Relaxed structures from a DFT study of the reaction Ge-H* + HfCl4 → Ge-HfCl3* + HCl (ligand exchange on a hydrogen-ended surface) on Ge(100)-(2×1), with one H on each dimer atom

They can include metastable forms and reference structures, such as a clean host or a free molecule. Learned potentials proposed many of the starting structures, and made any amorphous part.

A slab (Ge56H24), relaxed in r2SCAN+rVV10 with the first 32 atoms held:
80
Lattice="11.3135 0 0 0 11.3135 0 0 0 27.5" pbc="T T F"
H 3.677 0.849 6.007
H 9.331 0.846 6
H 4.808 1.98 6.007
H 10.467 1.982 6
H 0.846 3.674 6
H 6.505 3.677 6.007
H 1.982 4.811 6
H 7.637 4.808 6.007
H 3.674 6.503 6
H 9.334 6.505 6.007
H 4.811 7.639 6
H 10.465 7.637 6.007
H 0.849 9.334 6.007
H 6.503 9.331 6
H 1.98 10.465 6.007
H 7.639 10.467 6
Ge 2.828 0 6.937
Ge 8.485 0 6.937
Ge 0 2.828 6.937
Ge 5.657 2.828 6.937
Ge 2.828 5.657 6.937
Ge 8.485 5.657 6.937
Ge 0 8.485 6.937
Ge 5.657 8.485 6.937
Ge 1.414 1.414 8.352
Ge 7.071 1.414 8.352
Ge 4.243 4.243 8.352
Ge 9.899 4.243 8.352
Ge 1.414 7.071 8.352
Ge 7.071 7.071 8.352
Ge 4.243 9.899 8.352
Ge 9.899 9.899 8.352
Ge 11.291 0.022 9.758
Ge 8.507 2.806 9.758
Ge 2.806 2.851 9.758
Ge 0.022 5.635 9.758
Ge 5.635 5.679 9.758
Ge 2.851 8.463 9.758
Ge 8.463 8.507 9.758
Ge 5.679 11.291 9.758
Ge 4.242 1.414 11.083
Ge 7.071 4.242 11.083
Ge 9.899 7.071 11.083
Ge 1.414 9.899 11.083
Ge 9.899 1.414 11.254
Ge 1.414 4.243 11.253
Ge 4.242 7.071 11.254
Ge 7.071 9.899 11.254
Ge 2.828 0 12.444
Ge 5.657 2.828 12.444
Ge 8.485 5.657 12.444
Ge 0 8.485 12.444
Ge 8.485 0 12.713
Ge 0 2.828 12.713
Ge 2.828 5.657 12.713
Ge 5.657 8.485 12.713
Ge 1.497 1.331 14.001
Ge 6.988 1.497 14.002
Ge 4.326 4.159 14.002
Ge 9.816 4.326 14.001
Ge 7.154 6.988 14.001
Ge 1.331 7.154 14.002
Ge 9.982 9.816 14.001
Ge 4.159 9.982 14.002
Ge 5.125 0.531 15.26
Ge 3.36 2.297 15.26
Ge 7.953 3.36 15.26
Ge 6.188 5.125 15.26
Ge 10.782 6.188 15.26
Ge 9.016 7.953 15.26
Ge 2.296 9.017 15.261
Ge 0.531 10.782 15.26
H 5.502 0.154 16.703
H 2.983 2.673 16.703
H 8.332 2.982 16.702
H 5.811 5.502 16.703
H 11.159 5.811 16.703
H 8.639 8.331 16.703
H 2.674 8.639 16.703
H 0.153 11.16 16.703

A slab (Cl4Ge56H24Hf), relaxed in r2SCAN+rVV10 with the first 32 atoms held:
85
Lattice="11.3135 0 0 0 11.3135 0 0 0 27.5" pbc="T T F"
H 3.677 0.849 6.007
H 9.331 0.846 6
H 4.808 1.98 6.007
H 10.467 1.982 6
H 0.846 3.674 6
H 6.505 3.677 6.007
H 1.982 4.811 6
H 7.637 4.808 6.007
H 3.674 6.503 6
H 9.334 6.505 6.007
H 4.811 7.639 6
H 10.465 7.637 6.007
H 0.849 9.334 6.007
H 6.503 9.331 6
H 1.98 10.465 6.007
H 7.639 10.467 6
Ge 2.828 0 6.937
Ge 8.485 0 6.937
Ge 0 2.828 6.937
Ge 5.657 2.828 6.937
Ge 2.828 5.657 6.937
Ge 8.485 5.657 6.937
Ge 0 8.485 6.937
Ge 5.657 8.485 6.937
Ge 1.414 1.414 8.352
Ge 7.071 1.414 8.352
Ge 4.243 4.243 8.352
Ge 9.899 4.243 8.352
Ge 1.414 7.071 8.352
Ge 7.071 7.071 8.352
Ge 4.243 9.899 8.352
Ge 9.899 9.899 8.352
Ge 11.29 0.023 9.758
Ge 2.808 2.849 9.758
Ge 8.506 2.807 9.756
Ge 0.022 5.635 9.757
Ge 5.634 5.68 9.759
Ge 2.85 8.464 9.756
Ge 8.462 8.508 9.758
Ge 5.681 11.29 9.757
Ge 4.245 1.412 11.082
Ge 7.07 4.241 11.082
Ge 9.899 7.072 11.082
Ge 1.416 9.901 11.082
Ge 9.895 1.414 11.253
Ge 1.415 4.242 11.252
Ge 4.242 7.076 11.253
Ge 7.072 9.898 11.257
Ge 5.66 2.823 12.444
Ge 8.485 5.656 12.443
Ge 0.001 8.486 12.443
Ge 2.834 11.31 12.444
Ge 8.479 0.005 12.718
Ge 11.312 2.827 12.708
Ge 2.83 5.659 12.708
Ge 5.652 8.492 12.718
Ge 1.495 1.332 13.989
Ge 6.986 1.496 14.016
Ge 4.325 4.162 13.99
Ge 9.814 4.319 13.997
Ge 7.132 6.975 14.001
Ge 1.338 7.156 13.997
Ge 9.997 9.839 14
Ge 4.161 9.985 14.016
Ge 3.343 2.314 15.25
Ge 9.035 7.936 15.194
Ge 5.104 0.554 15.264
Ge 7.957 3.359 15.265
Ge 6.186 5.105 15.264
Ge 10.8 6.17 15.259
Ge 2.298 9.014 15.264
Ge 0.552 10.785 15.263
H 5.447 0.21 16.724
H 2.966 2.691 16.691
H 8.335 3.012 16.711
H 5.805 5.449 16.709
H 11.149 5.822 16.714
H 8.658 8.313 16.674
H 2.645 8.635 16.711
H 0.206 11.166 16.708
Cl 5.732 8.423 17.096
Cl 8.547 11.24 17.094
Hf 7.428 9.544 18.225
Cl 8.802 8.171 19.479
Cl 6.261 10.711 19.835

A slab (Cl4Ge56H24Hf), relaxed in r2SCAN+rVV10 with the first 32 atoms held:
85
Lattice="11.3135 0 0 0 11.3135 0 0 0 27.5" pbc="T T F"
H 3.677 0.849 6.007
H 9.331 0.846 6
H 4.808 1.98 6.007
H 10.467 1.982 6
H 0.846 3.674 6
H 6.505 3.677 6.007
H 1.982 4.811 6
H 7.637 4.808 6.007
H 3.674 6.503 6
H 9.334 6.505 6.007
H 4.811 7.639 6
H 10.465 7.637 6.007
H 0.849 9.334 6.007
H 6.503 9.331 6
H 1.98 10.465 6.007
H 7.639 10.467 6
Ge 2.828 0 6.937
Ge 8.485 0 6.937
Ge 0 2.828 6.937
Ge 5.657 2.828 6.937
Ge 2.828 5.657 6.937
Ge 8.485 5.657 6.937
Ge 0 8.485 6.937
Ge 5.657 8.485 6.937
Ge 1.414 1.414 8.352
Ge 7.071 1.414 8.352
Ge 4.243 4.243 8.352
Ge 9.899 4.243 8.352
Ge 1.414 7.071 8.352
Ge 7.071 7.071 8.352
Ge 4.243 9.899 8.352
Ge 9.899 9.899 8.352
Ge 11.291 0.021 9.757
Ge 8.508 2.806 9.757
Ge 2.805 2.851 9.758
Ge 0.02 5.637 9.759
Ge 5.635 5.679 9.757
Ge 2.851 8.463 9.757
Ge 8.464 8.507 9.76
Ge 5.681 11.29 9.757
Ge 4.244 1.412 11.078
Ge 7.07 4.241 11.082
Ge 9.898 7.072 11.091
Ge 1.416 9.9 11.082
Ge 9.898 1.412 11.252
Ge 1.411 4.246 11.254
Ge 4.244 7.072 11.253
Ge 7.072 9.898 11.257
Ge 2.833 -0.001 12.44
Ge 5.658 2.824 12.44
Ge 8.483 5.652 12.451
Ge 0.005 8.487 12.451
Ge 8.48 0.005 12.718
Ge 11.311 2.826 12.71
Ge 2.831 5.659 12.71
Ge 5.652 8.49 12.718
Ge 1.5 1.333 13.989
Ge 6.984 1.5 14.009
Ge 4.324 4.156 13.989
Ge 9.81 4.312 14.006
Ge 7.131 6.973 14.008
Ge 1.345 7.16 14.008
Ge 9.997 9.839 14.008
Ge 4.157 9.987 14.009
Ge 9.05 7.92 15.199
Ge 5.119 0.538 15.267
Ge 3.355 2.302 15.253
Ge 7.947 3.356 15.278
Ge 6.17 5.112 15.273
Ge 10.814 6.156 15.257
Ge 2.301 9.024 15.279
Ge 0.545 10.8 15.273
H 5.488 0.168 16.711
H 2.971 2.686 16.691
H 8.327 2.965 16.714
H 5.746 5.493 16.696
H 11.173 5.794 16.704
H 8.653 8.319 16.662
H 2.692 8.644 16.715
H 0.162 11.228 16.695
Cl 8.308 5.913 18.343
Cl 11.083 8.651 18.33
Cl 7.293 9.725 18.574
Hf 8.905 8.086 18.907
Cl 9.018 7.977 21.206

A slab (Cl4Ge56H24Hf), relaxed in r2SCAN+rVV10 with the first 32 atoms held:
85
Lattice="11.3135 0 0 0 11.3135 0 0 0 27.5" pbc="T T F"
H 3.677 0.848 6.007
H 9.331 0.846 6
H 4.808 1.98 6.007
H 10.467 1.982 6
H 0.846 3.674 6
H 6.505 3.677 6.007
H 1.982 4.811 6
H 7.637 4.808 6.007
H 3.674 6.503 6
H 9.334 6.505 6.007
H 4.811 7.639 6
H 10.465 7.637 6.007
H 0.848 9.334 6.007
H 6.503 9.331 6
H 1.98 10.465 6.007
H 7.639 10.467 6
Ge 2.828 0 6.937
Ge 8.485 0 6.937
Ge 0 2.828 6.937
Ge 5.657 2.828 6.937
Ge 2.828 5.657 6.937
Ge 8.485 5.657 6.937
Ge 0 8.485 6.937
Ge 5.657 8.485 6.937
Ge 1.414 1.414 8.352
Ge 7.071 1.414 8.352
Ge 4.243 4.243 8.352
Ge 9.899 4.243 8.352
Ge 1.414 7.071 8.352
Ge 7.071 7.071 8.352
Ge 4.243 9.899 8.352
Ge 9.899 9.899 8.352
Ge 11.291 0.023 9.757
Ge 2.806 2.849 9.758
Ge 8.507 2.807 9.756
Ge 0.021 5.635 9.759
Ge 5.636 5.681 9.758
Ge 2.852 8.464 9.756
Ge 8.462 8.506 9.76
Ge 5.678 11.289 9.758
Ge 4.241 1.41 11.083
Ge 7.071 4.242 11.08
Ge 9.897 7.069 11.086
Ge 1.419 9.904 11.081
Ge 9.898 1.415 11.251
Ge 1.413 4.242 11.254
Ge 4.246 7.077 11.253
Ge 7.068 9.895 11.257
Ge 5.657 2.826 12.436
Ge 8.484 5.651 12.45
Ge 0.005 8.487 12.437
Ge 2.833 11.31 12.452
Ge 8.477 0.006 12.708
Ge -0.001 2.825 12.712
Ge 2.834 5.66 12.704
Ge 5.65 8.491 12.728
Ge 1.495 1.331 13.999
Ge 6.984 1.501 13.999
Ge 4.325 4.16 13.986
Ge 9.815 4.314 14.006
Ge 7.129 6.967 14.01
Ge 1.345 7.161 13.991
Ge 9.993 9.84 13.989
Ge 4.16 9.989 14.027
Ge 9.05 7.923 15.179
Ge 5.12 0.555 15.269
Ge 3.351 2.311 15.251
Ge 7.955 3.349 15.27
Ge 6.179 5.099 15.272
Ge 10.819 6.166 15.251
Ge 2.292 9.017 15.274
Ge 0.534 10.787 15.271
H 8.701 8.344 16.65
H 5.498 0.226 16.719
H 2.974 2.699 16.69
H 8.33 2.959 16.708
H 5.768 5.455 16.706
H 11.189 5.828 16.701
H 2.647 8.626 16.716
H 0.142 11.169 16.706
Cl 5.827 8.583 17.194
Cl 8.5 5.978 18.381
Hf 7.614 8.114 18.611
Cl 9.124 9.846 18.921
Cl 6.57 7.99 20.663

A slab (Cl3Ge56H23Hf), relaxed in r2SCAN+rVV10 with the first 32 atoms held:
83
Lattice="11.3135 0 0 0 11.3135 0 0 0 27.5" pbc="T T F"
H 3.677 0.849 6.007
H 9.331 0.846 6
H 4.808 1.98 6.007
H 10.467 1.982 6
H 0.846 3.674 6
H 6.505 3.677 6.007
H 1.982 4.811 6
H 7.637 4.808 6.007
H 3.674 6.503 6
H 9.334 6.505 6.007
H 4.811 7.639 6
H 10.465 7.637 6.007
H 0.849 9.334 6.007
H 6.503 9.331 6
H 1.98 10.465 6.007
H 7.639 10.467 6
Ge 2.828 0 6.937
Ge 8.485 0 6.937
Ge 0 2.828 6.937
Ge 5.657 2.828 6.937
Ge 2.828 5.657 6.937
Ge 8.485 5.657 6.937
Ge 0 8.485 6.937
Ge 5.657 8.485 6.937
Ge 1.414 1.414 8.352
Ge 7.071 1.414 8.352
Ge 4.243 4.243 8.352
Ge 9.899 4.243 8.352
Ge 1.414 7.071 8.352
Ge 7.071 7.071 8.352
Ge 4.243 9.899 8.352
Ge 9.899 9.899 8.352
Ge 11.291 0.023 9.76
Ge 2.807 2.849 9.759
Ge 8.507 2.805 9.757
Ge 0.022 5.635 9.755
Ge 5.634 5.679 9.76
Ge 2.852 8.463 9.757
Ge 8.461 8.509 9.758
Ge 5.679 11.291 9.757
Ge 4.244 1.413 11.084
Ge 7.069 4.238 11.082
Ge 9.9 7.071 11.079
Ge 1.418 9.901 11.082
Ge 9.896 1.414 11.258
Ge 1.413 4.244 11.252
Ge 4.243 7.074 11.257
Ge 7.069 9.902 11.255
Ge 5.658 2.824 12.447
Ge 8.489 5.654 12.437
Ge 0.004 8.481 12.438
Ge 2.832 11.312 12.447
Ge 8.48 0 12.72
Ge -0.001 2.832 12.713
Ge 2.824 5.658 12.713
Ge 5.657 8.49 12.72
Ge 1.493 1.332 13.996
Ge 6.986 1.496 14.015
Ge 4.325 4.163 13.996
Ge 9.811 4.329 14.004
Ge 7.168 6.993 13.991
Ge 1.329 7.159 14.004
Ge 9.977 9.802 13.991
Ge 4.16 9.984 14.015
Ge 6.19 5.131 15.25
Ge 5.111 0.545 15.268
Ge 3.349 2.308 15.255
Ge 7.95 3.365 15.263
Ge 10.773 6.197 15.265
Ge 8.998 7.972 15.329
Ge 2.292 9.019 15.264
Ge 0.526 10.78 15.25
H 5.465 0.19 16.72
H 2.97 2.687 16.697
H 8.33 3.004 16.708
H 5.809 5.493 16.694
H 11.154 5.816 16.707
H 2.654 8.64 16.709
H 0.164 11.161 16.695
Hf 8.071 8.902 17.647
Cl 8.503 11.168 17.635
Cl 5.807 8.462 17.651
Cl 9.201 7.787 19.31

A slab (Cl3Ge56H23Hf), relaxed in r2SCAN+rVV10 with the first 32 atoms held:
83
Lattice="11.3135 0 0 0 11.3135 0 0 0 27.5" pbc="T T F"
H 3.677 0.849 6.007
H 9.331 0.846 6
H 4.808 1.98 6.007
H 10.467 1.982 6
H 0.846 3.674 6
H 6.505 3.677 6.007
H 1.982 4.811 6
H 7.637 4.808 6.007
H 3.674 6.503 6
H 9.334 6.505 6.007
H 4.811 7.639 6
H 10.465 7.637 6.007
H 0.849 9.334 6.007
H 6.503 9.331 6
H 1.98 10.465 6.007
H 7.639 10.467 6
Ge 2.828 0 6.937
Ge 8.485 0 6.937
Ge 0 2.828 6.937
Ge 5.657 2.828 6.937
Ge 2.828 5.657 6.937
Ge 8.485 5.657 6.937
Ge 0 8.485 6.937
Ge 5.657 8.485 6.937
Ge 1.414 1.414 8.352
Ge 7.071 1.414 8.352
Ge 4.243 4.243 8.352
Ge 9.899 4.243 8.352
Ge 1.414 7.071 8.352
Ge 7.071 7.071 8.352
Ge 4.243 9.899 8.352
Ge 9.899 9.899 8.352
Ge 11.289 0.023 9.758
Ge 8.506 2.806 9.759
Ge 2.807 2.85 9.758
Ge 0.022 5.634 9.756
Ge 5.635 5.678 9.759
Ge 2.854 8.462 9.756
Ge 8.462 8.509 9.759
Ge 5.679 11.292 9.758
Ge 4.245 1.415 11.085
Ge 7.068 4.24 11.087
Ge 9.9 7.071 11.08
Ge 1.419 9.902 11.076
Ge 9.894 1.411 11.258
Ge 1.412 4.242 11.252
Ge 4.244 7.072 11.255
Ge 7.072 9.905 11.256
Ge 2.827 0.002 12.442
Ge 8.486 5.658 12.442
Ge 0.012 8.479 12.433
Ge 5.66 2.822 12.453
Ge 8.481 0 12.728
Ge 11.309 2.83 12.711
Ge 2.827 5.655 12.71
Ge 5.657 8.493 12.714
Ge 1.49 1.331 13.997
Ge 6.984 1.496 14.028
Ge 4.324 4.162 13.998
Ge 9.808 4.326 14.001
Ge 7.157 6.995 13.997
Ge 1.334 7.155 14
Ge 9.985 9.795 13.987
Ge 4.156 9.985 14.001
Ge 5.103 0.537 15.269
Ge 3.346 2.305 15.257
Ge 7.946 3.373 15.269
Ge 6.181 5.137 15.259
Ge 10.777 6.192 15.253
Ge 8.995 7.965 15.318
Ge 2.3 9.014 15.261
Ge 0.532 10.773 15.25
H 5.437 0.154 16.719
H 2.966 2.684 16.698
H 8.333 3.023 16.715
H 5.797 5.512 16.7
H 11.159 5.808 16.694
H 2.677 8.637 16.703
H 0.168 11.148 16.698
Cl 8.391 11.267 17.453
Hf 8.607 8.987 17.741
Cl 6.673 8.036 18.547
Cl 10.487 8.426 18.945

A slab (Cl3Ge56H23Hf), relaxed in r2SCAN+rVV10 with the first 32 atoms held:
83
Lattice="11.3135 0 0 0 11.3135 0 0 0 27.5" pbc="T T F"
H 3.677 0.849 6.007
H 9.331 0.846 6
H 4.808 1.98 6.007
H 10.467 1.982 6
H 0.846 3.674 6
H 6.505 3.677 6.007
H 1.982 4.811 6
H 7.637 4.808 6.007
H 3.674 6.503 6
H 9.334 6.505 6.007
H 4.811 7.639 6
H 10.465 7.637 6.007
H 0.849 9.334 6.007
H 6.503 9.331 6
H 1.98 10.465 6.007
H 7.639 10.467 6
Ge 2.828 0 6.937
Ge 8.485 0 6.937
Ge 0 2.828 6.937
Ge 5.657 2.828 6.937
Ge 2.828 5.657 6.937
Ge 8.485 5.657 6.937
Ge 0 8.485 6.937
Ge 5.657 8.485 6.937
Ge 1.414 1.414 8.352
Ge 7.071 1.414 8.352
Ge 4.243 4.243 8.352
Ge 9.899 4.243 8.352
Ge 1.414 7.071 8.352
Ge 7.071 7.071 8.352
Ge 4.243 9.899 8.352
Ge 9.899 9.899 8.352
Ge 11.291 0.022 9.757
Ge 8.508 2.804 9.757
Ge 2.805 2.852 9.759
Ge 0.02 5.636 9.757
Ge 5.634 5.679 9.757
Ge 2.852 8.462 9.757
Ge 8.463 8.508 9.76
Ge 5.679 11.291 9.756
Ge 4.243 1.414 11.079
Ge 7.068 4.239 11.08
Ge 9.899 7.071 11.086
Ge 1.418 9.902 11.08
Ge 9.899 1.413 11.255
Ge 1.411 4.246 11.254
Ge 4.244 7.072 11.255
Ge 7.069 9.901 11.255
Ge 2.83 0.001 12.441
Ge 5.656 2.826 12.441
Ge 8.486 5.649 12.442
Ge 0.007 8.483 12.441
Ge 8.479 0.003 12.717
Ge 11.311 2.83 12.712
Ge 2.826 5.659 12.713
Ge 5.654 8.491 12.718
Ge 1.498 1.334 13.994
Ge 6.984 1.5 14.008
Ge 4.323 4.159 13.993
Ge 9.805 4.319 14.006
Ge 7.154 6.983 13.994
Ge 1.337 7.165 14.007
Ge 9.987 9.815 13.992
Ge 4.156 9.987 14.007
Ge 10.766 6.203 15.236
Ge 5.121 0.536 15.265
Ge 3.356 2.301 15.258
Ge 7.943 3.362 15.273
Ge 6.177 5.128 15.259
Ge 8.973 7.998 15.301
Ge 2.294 9.028 15.273
Ge 0.528 10.794 15.259
H 5.494 0.162 16.709
H 2.975 2.683 16.698
H 8.323 2.979 16.712
H 5.773 5.511 16.691
H 11.156 5.812 16.678
H 2.678 8.649 16.712
H 0.143 11.196 16.691
Hf 8.951 8.043 17.946
Cl 8.312 5.916 18.573
Cl 11.089 8.637 18.582
Cl 7.404 9.624 18.579

A slab (Cl3Ge56H23Hf), relaxed in r2SCAN+rVV10 with the first 32 atoms held:
83
Lattice="11.3135 0 0 0 11.3135 0 0 0 27.5" pbc="T T F"
H 3.677 0.848 6.007
H 9.331 0.846 6
H 4.808 1.98 6.007
H 10.467 1.982 6
H 0.846 3.674 6
H 6.505 3.677 6.007
H 1.982 4.811 6
H 7.637 4.808 6.007
H 3.674 6.503 6
H 9.334 6.505 6.007
H 4.811 7.639 6
H 10.465 7.637 6.007
H 0.848 9.334 6.007
H 6.503 9.331 6
H 1.98 10.465 6.007
H 7.639 10.467 6
Ge 2.828 0 6.937
Ge 8.485 0 6.937
Ge 0 2.828 6.937
Ge 5.657 2.828 6.937
Ge 2.828 5.657 6.937
Ge 8.485 5.657 6.937
Ge 0 8.485 6.937
Ge 5.657 8.485 6.937
Ge 1.414 1.414 8.352
Ge 7.071 1.414 8.352
Ge 4.243 4.243 8.352
Ge 9.899 4.243 8.352
Ge 1.414 7.071 8.352
Ge 7.071 7.071 8.352
Ge 4.243 9.899 8.352
Ge 9.899 9.899 8.352
Ge 11.292 0.022 9.759
Ge 2.806 2.85 9.758
Ge 8.509 2.803 9.756
Ge 0.022 5.636 9.756
Ge 5.634 5.681 9.758
Ge 2.851 8.464 9.759
Ge 8.461 8.508 9.76
Ge 5.678 11.291 9.758
Ge 4.241 1.411 11.084
Ge 7.068 4.238 11.075
Ge 9.899 7.071 11.082
Ge 1.417 9.903 11.085
Ge 9.899 1.412 11.255
Ge 1.413 4.244 11.252
Ge 4.246 7.077 11.256
Ge 7.066 9.899 11.256
Ge 5.654 2.829 12.439
Ge 8.49 5.644 12.434
Ge 0.001 8.485 12.442
Ge 2.834 11.31 12.453
Ge 8.477 0.002 12.716
Ge 0 2.828 12.711
Ge 2.828 5.662 12.707
Ge 5.658 8.49 12.727
Ge 1.494 1.332 13.999
Ge 6.984 1.504 14.001
Ge 4.323 4.166 13.991
Ge 9.814 4.322 14.001
Ge 7.175 6.985 13.986
Ge 1.336 7.163 13.997
Ge 9.98 9.817 13.998
Ge 4.163 9.987 14.026
Ge 6.19 5.127 15.248
Ge 10.784 6.194 15.246
Ge 5.119 0.555 15.267
Ge 3.351 2.312 15.254
Ge 7.952 3.361 15.263
Ge 9.01 7.977 15.31
Ge 2.289 9.022 15.271
Ge 0.525 10.787 15.264
H 5.499 0.222 16.717
H 2.974 2.695 16.695
H 8.328 2.98 16.705
H 5.801 5.497 16.69
H 11.174 5.812 16.685
H 2.647 8.633 16.714
H 0.147 11.171 16.704
Cl 5.807 8.657 17.557
Hf 8.05 8.156 17.779
Cl 8.424 6.079 18.707
Cl 9.232 9.835 18.813

A slab (Cl3Ge56H23Hf), relaxed in r2SCAN+rVV10 with the first 32 atoms held:
83
Lattice="11.3135 0 0 0 11.3135 0 0 0 27.5" pbc="T T F"
H 3.677 0.849 6.007
H 9.331 0.846 6
H 4.808 1.98 6.007
H 10.467 1.982 6
H 0.846 3.674 6
H 6.505 3.677 6.007
H 1.982 4.811 6
H 7.637 4.808 6.007
H 3.674 6.503 6
H 9.334 6.505 6.007
H 4.811 7.639 6
H 10.465 7.637 6.007
H 0.849 9.334 6.007
H 6.503 9.331 6
H 1.98 10.465 6.007
H 7.639 10.467 6
Ge 2.828 0 6.937
Ge 8.485 0 6.937
Ge 0 2.828 6.937
Ge 5.657 2.828 6.937
Ge 2.828 5.657 6.937
Ge 8.485 5.657 6.937
Ge 0 8.485 6.937
Ge 5.657 8.485 6.937
Ge 1.414 1.414 8.352
Ge 7.071 1.414 8.352
Ge 4.243 4.243 8.352
Ge 9.899 4.243 8.352
Ge 1.414 7.071 8.352
Ge 7.071 7.071 8.352
Ge 4.243 9.899 8.352
Ge 9.899 9.899 8.352
Ge 11.291 0.021 9.757
Ge 8.507 2.805 9.758
Ge 2.806 2.852 9.758
Ge 0.02 5.636 9.757
Ge 5.634 5.679 9.758
Ge 2.854 8.462 9.756
Ge 8.463 8.508 9.76
Ge 5.679 11.291 9.757
Ge 4.244 1.415 11.081
Ge 7.068 4.241 11.082
Ge 9.9 7.072 11.085
Ge 1.419 9.901 11.078
Ge 9.896 1.41 11.254
Ge 1.412 4.246 11.253
Ge 4.245 7.072 11.256
Ge 7.07 9.901 11.256
Ge 2.828 0.003 12.44
Ge 5.658 2.825 12.446
Ge 8.485 5.655 12.442
Ge 0.012 8.481 12.44
Ge 8.481 0 12.721
Ge 11.31 2.829 12.707
Ge 2.828 5.66 12.713
Ge 5.654 8.493 12.72
Ge 1.493 1.335 13.992
Ge 6.984 1.496 14.014
Ge 4.324 4.16 13.995
Ge 9.805 4.318 13.997
Ge 7.153 6.986 14.002
Ge 1.337 7.16 14.01
Ge 9.986 9.805 13.989
Ge 4.152 9.988 14.005
Ge 10.769 6.189 15.24
Ge 5.112 0.537 15.264
Ge 3.35 2.304 15.255
Ge 7.947 3.362 15.27
Ge 6.18 5.127 15.263
Ge 8.988 7.98 15.306
Ge 2.293 9.027 15.272
Ge 0.524 10.791 15.254
H 5.468 0.165 16.711
H 2.968 2.684 16.695
H 8.332 2.989 16.712
H 5.782 5.503 16.699
H 11.15 5.782 16.678
H 2.683 8.651 16.71
H 0.135 11.191 16.687
Hf 8.963 8.418 17.921
Cl 7.856 10.408 18.252
Cl 11.187 8.551 18.526
Cl 7.86 6.618 18.838
